Relaxed structures: In0.5Ga0.5P/In0.1875Al0.5Ga0.3125P on GaAs(001)

Each layer is strained to the substrate's lattice, and an alloy is one quasirandom cell.

A superlattice of the two layers (Al14Ga18In16P48), relaxed in r2SCAN:
96
Lattice="7.9917 0 0 0 7.9917 0 0 0 33.2371" pbc="T T T"
Ga 4.007 4.009 0.639
Ga 7.974 4.016 0.613
Ga 4.014 7.969 0.626
In 7.973 7.978 0.66
P 1.99 3.999 1.898
P 2.117 0.003 2.01
P 5.993 4.078 1.974
P 5.873 7.898 2.088
Ga 5.952 5.95 3.442
In 2.042 2.04 3.487
In 5.957 2.03 3.483
In 2.032 5.958 3.484
P 7.87 5.991 4.819
P 4.113 5.884 4.941
P 0.003 1.991 4.953
P 4.002 2.11 5.075
Ga 4.04 4.038 6.424
In 7.954 4.033 6.417
In 7.944 7.945 6.421
In 4.034 7.955 6.421
P 2.107 4.107 7.784
P 5.888 4.001 7.903
P 1.994 7.88 7.899
P 5.989 0.006 8.019
Ga 2.037 5.957 9.246
In 2.032 2.032 9.255
Ga 5.953 2.037 9.277
Ga 5.961 5.965 9.26
P 0.002 5.884 10.51
P 7.883 2.114 10.623
P 4 5.995 10.624
P 4.1 1.992 10.737
Ga 4.024 4.031 11.981
Ga 7.95 4.04 11.982
Ga 4.037 7.951 12.016
In 7.957 7.957 11.971
P 2 4.004 13.226
P 2.09 0 13.339
P 5.975 4.11 13.352
P 5.91 7.877 13.466
In 2.03 2.041 14.812
In 5.963 2.033 14.82
In 2.023 5.958 14.821
Ga 5.956 5.954 14.848
P 7.894 5.889 16.22
P 0.003 2.104 16.306
P 4.082 5.974 16.316
P 3.993 2.009 16.402
Al 4.013 7.971 17.644
Al 4.012 4.011 17.669
Al 7.972 4.017 17.677
In 7.973 7.97 17.672
P 2.014 4.019 18.983
P 5.974 4 19.023
P 2.114 7.976 19.051
P 5.872 7.989 19.093
Al 2.048 2.012 20.323
Al 5.944 2.011 20.357
Ga 2.051 5.985 20.356
Al 5.947 5.982 20.363
P 0.009 1.997 21.54
P 0.004 5.996 21.561
P 3.988 2.01 21.746
P 3.996 5.983 21.762
In 0.003 0.004 23.083
Ga 3.993 0 23.094
In 0.004 3.993 23.085
Al 3.992 3.995 23.089
P 2.093 0.001 24.519
P 5.899 0.003 24.519
P 2.107 3.995 24.503
P 5.884 3.994 24.501
Ga 2.054 2.008 25.82
Al 5.946 2.01 25.821
Ga 2.051 5.984 25.821
Ga 5.943 5.984 25.819
P 0.004 2.089 27.054
P 0.003 5.906 27.063
P 3.999 1.988 27.209
P 3.995 6.002 27.214
In 0.005 0.004 28.498
Al 3.993 0.001 28.545
Al 0.007 3.993 28.472
Al 3.994 3.992 28.502
P 2.006 3.985 29.818
P 5.992 3.991 29.804
P 2.085 0.006 29.948
P 5.907 0.002 29.937
Al 2.025 2.031 31.219
Al 5.972 2.033 31.185
Ga 2.027 5.956 31.181
Al 5.974 5.957 31.169
P 7.991 5.908 32.434
P 7.976 2.088 32.466
P 4.004 5.971 32.525
P 4.018 2.013 32.557
